Relaxed structures from a DFT study of gaseous CoS2; name: cobalt disulfide

They can include metastable forms and fragments. An ion may have rearranged or come apart. Learned potentials proposed many of the starting structures.

The neutral form of CoS2 (1 Co and 2 S atoms, sextet), relaxed in ωB97X-D3(BJ):
3
pbc="F F F"
Co 0 -0.001 0.001
S -0.985 1.196 1.465
S 0.985 -1.196 -1.466

The cation of CoS2 (1 Co and 2 S atoms, charge +1, quintet), relaxed in ωB97X-D3(BJ):
3
pbc="F F F"
Co -1.202 -0.514 -0.24
S 0.215 0.832 0.824
S 0.987 -0.318 -0.585

The anion of CoS2 (1 Co and 2 S atoms, charge -1, quintet), relaxed in ωB97X-D3(BJ):
3
pbc="F F F"
Co 0.001 0.001 -0.001
S -0.959 1.156 1.411
S 0.958 -1.157 -1.41
